Relaxed point defects in Li2TaNbO6 (R3)

Each is one defect in a periodic cell, named by the atoms that it adds and removes. Nearby atoms may have rearranged, and its site needn't be the most stable one. Unless it was free, the lattice is the bulk crystal's, which may come from another functional.

One interstitial Ta atom (Li16Nb8O48Ta9, charge +3), loosely relaxed in r2SCAN:
81
Lattice="-5.1363 -8.8963 0 -10.2726 0 0 -5.1363 -2.9654 -9.2268" pbc="T T T"
Li -20.454 -11.824 -9.195
Li -17.875 -7.405 -9.196
Li -12.743 -7.396 -8.801
Ta -18.014 -10.34 -8.607
Ta -12.789 -10.324 -8.561
Ta -15.339 -5.958 -8.538
Ta -10.18 -5.921 -8.385
O -16.289 -10.536 -7.673
O -11.135 -10.537 -7.663
O -10.95 -4.354 -7.686
O -5.715 -4.408 -7.669
O -13.8 -2.812 -7.656
O -8.665 -2.77 -7.678
O -13.444 -8.822 -7.571
O -8.324 -8.823 -7.624
O -16.351 -7.286 -7.632
O -13.694 -6.148 -7.588
O -11.198 -7.248 -7.534
O -8.534 -6.045 -7.527
Li -12.842 -4.44 -7.05
Li -7.612 -4.349 -7.131
Li -15.377 -8.893 -7.024
Li -10.215 -8.913 -6.949
Nb -5.072 -2.955 -6.274
Nb -10.32 -2.847 -6.332
Nb -12.826 -7.469 -6.15
Nb -7.635 -7.443 -6.229
O -9.333 -4.332 -5.42
O -6.807 -3.161 -5.431
O -14.704 -10.315 -5.329
O -9.576 -10.319 -5.321
O -16.915 -8.788 -5.294
O -9.301 -7.652 -5.269
O -12.096 -5.885 -5.281
O -6.968 -5.902 -5.3
O -14.36 -4.289 -5.328
O -11.925 -3.126 -5.304
O -11.813 -8.781 -5.231
O -14.482 -7.584 -5.241
Li -7.682 -1.515 -4.686
Li -17.958 -10.373 -4.634
Li -10.231 -5.996 -4.604
Li -15.374 -5.878 -4.639
Ta -7.836 -4.424 -4.228
Ta -15.396 -8.894 -3.952
Ta -12.723 -4.516 -4.038
Ta -10.188 -8.909 -3.936
O -13.669 -9.119 -3.054
O -13.845 -5.714 -3.057
O -6.114 -4.549 -3.121
O -8.548 -9.115 -3.003
O -5.786 -7.452 -2.972
O -10.879 -7.404 -2.999
O -8.658 -5.716 -3.039
O -11.157 -4.635 -3.002
O -8.303 -2.971 -3.038
O -3.282 -2.949 -2.995
O -5.955 -1.513 -2.997
O -11.228 -1.396 -3.019
Li -7.718 -7.374 -2.434
Li -10.22 -3.005 -2.374
Li -12.836 -7.356 -2.335
Ta -5.001 -3.21 -2.124
Nb -5.153 -5.921 -1.686
Li -7.782 -4.462 -1.669
Nb -7.715 -1.387 -1.681
Nb -10.243 -5.953 -1.616
Nb -2.384 -1.404 -1.602
O -6.587 -2.929 -0.817
O -4.179 -1.752 -0.763
O -12.1 -8.855 -0.716
O -6.94 -8.796 -0.673
O -14.289 -7.291 -0.738
O -9.194 -7.274 -0.726
O -11.889 -6.099 -0.702
O -6.839 -5.948 -0.705
O -9.472 -4.404 -0.705
O -11.758 -2.824 -0.696
O -9.27 -1.707 -0.691
O -4.367 -4.338 -0.552
Li -10.213 -8.894 -0.043

One interstitial Ta atom (Li16Nb8O48Ta9, charge +1), loosely relaxed in r2SCAN:
81
Lattice="-5.1363 -8.8963 0 -10.2726 0 0 -5.1363 -2.9654 -9.2268" pbc="T T T"
Li -10.245 -2.979 -9.194
Ta -17.99 -10.288 -8.683
Li -12.928 -7.426 -8.59
Ta -12.828 -10.391 -8.462
Ta -10.284 -5.967 -8.534
Ta -15.38 -5.925 -8.509
O -11.131 -10.548 -7.652
O -16.392 -7.29 -7.656
O -10.966 -4.423 -7.667
O -16.318 -10.587 -7.617
O -8.383 -8.834 -7.612
O -11.292 -7.265 -7.553
O -8.648 -6.143 -7.621
O -5.765 -4.385 -7.617
O -8.699 -2.854 -7.613
O -13.773 -2.813 -7.606
O -13.489 -8.886 -7.482
O -13.767 -6.131 -7.487
Li -7.694 -4.47 -7.271
Li -15.405 -8.898 -7.004
Li -10.286 -8.899 -6.952
Li -12.809 -4.46 -6.929
Nb -7.713 -7.484 -6.27
Nb -10.342 -2.895 -6.289
Nb -4.965 -2.947 -6.296
Nb -12.818 -7.404 -6.064
O -6.932 -5.891 -5.422
O -9.305 -4.342 -5.387
O -6.776 -3.028 -5.407
O -14.756 -10.33 -5.267
O -9.569 -10.299 -5.289
O -16.96 -8.782 -5.292
O -9.335 -7.623 -5.28
O -14.359 -4.295 -5.275
O -11.939 -3.175 -5.289
O -11.824 -8.785 -5.23
O -14.503 -7.591 -5.213
O -12.103 -5.869 -5.228
Li -12.839 -10.347 -4.639
Li -15.333 -5.905 -4.639
Li -10.219 -5.95 -4.595
Li -2.577 -1.507 -4.545
Ta -7.638 -4.397 -4.407
Ta -15.453 -8.904 -3.929
Ta -10.248 -8.928 -3.909
Ta -12.767 -4.442 -3.877
O -8.584 -5.827 -3.128
O -6.013 -4.533 -3.119
O -13.756 -9.099 -2.999
O -8.602 -9.129 -2.974
O -10.907 -7.396 -3.011
O -5.842 -7.376 -2.987
O -13.773 -5.798 -3.02
O -11.12 -4.62 -2.951
O -8.389 -3.014 -2.98
O -3.184 -2.921 -2.974
O -6.123 -1.373 -2.982
O -11.262 -1.333 -2.971
Li -12.795 -7.35 -2.36
Li -5.054 -2.922 -2.394
Li -7.687 -7.574 -2.299
Li -10.294 -2.933 -2.334
Ta -7.669 -4.59 -1.791
Nb -10.131 -5.997 -1.672
Nb -5.136 -5.872 -1.735
Nb -7.735 -1.375 -1.654
Nb -2.563 -1.492 -1.561
O -12.123 -8.861 -0.676
O -7.035 -8.832 -0.664
O -14.372 -7.285 -0.674
O -9.226 -7.331 -0.652
O -4.502 -4.381 -0.694
O -6.831 -2.987 -0.724
O -11.804 -2.828 -0.653
O -9.344 -1.66 -0.665
O -4.257 -1.712 -0.686
O -11.87 -6.119 -0.62
O -6.929 -6.039 -0.571
O -9.406 -4.312 -0.606
Li -5.132 -8.851 -0.004
Li -12.779 -4.455 -0.023

One interstitial Ta atom (Li16Nb8O48Ta9, charge +5), loosely relaxed in r2SCAN:
81
Lattice="-5.1363 -8.8963 0 -10.2726 0 0 -5.1363 -2.9654 -9.2268" pbc="T T T"
Ta -7.747 -7.391 -9.179
Ta -17.99 -10.504 -8.568
Li -15.392 -8.881 -8.576
Ta -15.329 -5.787 -8.588
Ta -12.885 -10.345 -8.525
Ta -10.463 -5.852 -8.541
O -16.481 -7.266 -7.754
O -8.337 -8.759 -7.737
O -8.635 -6.178 -7.731
O -11.224 -10.531 -7.628
O -16.325 -10.43 -7.635
O -13.657 -8.822 -7.624
O -11.317 -7.254 -7.624
O -13.781 -6.084 -7.61
O -10.998 -4.355 -7.596
O -5.84 -4.363 -7.638
O -13.848 -2.819 -7.591
O -8.759 -2.787 -7.639
Li -7.755 -4.416 -7.07
Li -10.306 -8.868 -7.046
Li -12.873 -4.432 -6.844
Li -15.45 -8.897 -6.501
Nb -12.916 -7.397 -6.212
Nb -10.29 -2.926 -6.206
Nb -5.179 -2.91 -6.234
Nb -7.732 -7.378 -6.088
O -9.641 -10.254 -5.33
O -17.015 -8.742 -5.255
O -11.893 -8.743 -5.299
O -14.566 -7.609 -5.268
O -9.425 -7.544 -5.312
O -12.265 -5.848 -5.325
O -7.027 -5.822 -5.332
O -14.46 -4.255 -5.301
O -9.288 -4.269 -5.31
O -11.973 -3.141 -5.34
O -6.852 -3.091 -5.304
O -14.801 -10.275 -5.242
Li -10.367 -5.852 -4.848
Li -7.756 -10.394 -4.68
Li -12.903 -10.332 -4.682
Li -15.401 -5.899 -4.659
Ta -10.381 -8.877 -3.992
Ta -12.915 -4.403 -3.961
Ta -7.662 -4.327 -3.993
Ta -15.423 -8.926 -3.853
O -8.635 -5.791 -3.08
O -11.218 -4.604 -3.06
O -13.77 -9.04 -2.958
O -8.686 -9.019 -3.011
O -5.868 -7.356 -2.977
O -10.997 -7.347 -3.014
O -13.879 -5.729 -3.001
O -6.078 -4.593 -2.99
O -8.399 -2.889 -2.994
O -3.256 -2.867 -3.022
O -6.162 -1.32 -3.003
O -11.287 -1.323 -2.926
Li -12.883 -7.341 -2.4
Li -5.141 -2.952 -2.381
Li -10.324 -2.94 -2.376
Li -7.735 -7.399 -2.293
Nb -10.134 -5.869 -1.926
Nb -5.244 -6.014 -1.698
Nb -7.712 -1.458 -1.665
Nb -2.723 -1.321 -1.719
O -12.178 -8.802 -0.685
O -7.13 -8.781 -0.695
O -14.415 -7.204 -0.672
O -9.346 -7.149 -0.68
O -6.833 -6.081 -0.674
O -11.981 -5.974 -0.678
O -9.71 -4.394 -0.696
O -4.393 -4.364 -0.69
O -11.966 -2.885 -0.673
O -6.734 -2.824 -0.692
O -4.275 -1.682 -0.682
O -9.415 -1.648 -0.716
Li -10.243 -8.833 -0.017
Li -5.239 -8.829 -0.038
Li -7.763 -4.455 -0.039

One interstitial Ta atom (Li16Nb8O48Ta9, charge +2, atomic moments summing to 0.9 μB), loosely relaxed in r2SCAN:
81
Lattice="-5.1363 -8.8963 0 -10.2726 0 0 -5.1363 -2.9654 -9.2268" pbc="T T T"
Li -10.233 -2.977 -9.201
Ta -17.978 -10.323 -8.616
Li -12.908 -7.42 -8.597
Ta -12.825 -10.38 -8.484
Ta -10.276 -5.952 -8.524
Ta -15.377 -5.926 -8.515
O -11.137 -10.553 -7.658
O -16.39 -7.293 -7.662
O -10.957 -4.41 -7.664
O -16.308 -10.568 -7.619
O -8.385 -8.847 -7.608
O -11.285 -7.256 -7.555
O -8.639 -6.144 -7.619
O -5.765 -4.398 -7.616
O -13.78 -2.823 -7.608
O -8.692 -2.831 -7.622
O -13.474 -8.873 -7.504
O -13.764 -6.134 -7.501
Li -7.694 -4.464 -7.27
Li -15.387 -8.884 -6.997
Li -10.294 -8.894 -6.952
Li -12.806 -4.467 -6.938
Nb -7.709 -7.482 -6.266
Nb -4.999 -2.952 -6.281
Nb -10.322 -2.899 -6.273
Nb -12.818 -7.404 -6.068
O -6.936 -5.905 -5.4
O -9.312 -4.346 -5.38
O -6.772 -3.049 -5.383
O -14.749 -10.333 -5.268
O -9.572 -10.3 -5.29
O -16.957 -8.785 -5.293
O -9.331 -7.619 -5.272
O -14.372 -4.293 -5.269
O -11.944 -3.166 -5.297
O -11.822 -8.782 -5.235
O -14.503 -7.593 -5.219
O -12.109 -5.865 -5.233
Li -12.833 -10.345 -4.642
Li -10.233 -5.957 -4.611
Li -15.337 -5.914 -4.642
Li -2.572 -1.498 -4.547
Ta -7.655 -4.42 -4.382
Ta -15.459 -8.895 -3.931
Ta -10.242 -8.942 -3.921
Ta -12.768 -4.424 -3.9
O -8.627 -5.813 -3.064
O -6.024 -4.589 -3.065
O -13.753 -9.096 -2.999
O -8.606 -9.123 -2.974
O -10.929 -7.402 -3.008
O -5.825 -7.374 -2.973
O -13.762 -5.8 -3.015
O -11.124 -4.61 -2.959
O -8.38 -2.99 -2.97
O -3.187 -2.919 -2.978
O -6.119 -1.373 -2.98
O -11.266 -1.329 -2.976
Li -12.811 -7.38 -2.37
Li -5.046 -2.927 -2.388
Li -7.689 -7.562 -2.311
Li -10.306 -2.913 -2.345
Ta -7.675 -4.53 -1.801
Nb -10.248 -6.027 -1.676
Nb -5.037 -5.907 -1.703
Nb -7.732 -1.35 -1.659
Nb -2.559 -1.491 -1.564
O -12.118 -8.849 -0.668
O -7.042 -8.818 -0.675
O -14.362 -7.308 -0.675
O -9.238 -7.282 -0.66
O -4.487 -4.392 -0.681
O -6.818 -2.986 -0.731
O -11.794 -2.828 -0.663
O -9.335 -1.679 -0.668
O -4.252 -1.715 -0.687
O -11.919 -6.125 -0.645
O -6.904 -6.009 -0.64
O -9.393 -4.362 -0.636
Li -5.14 -8.873 -0.006
Li -12.788 -4.438 -0.013
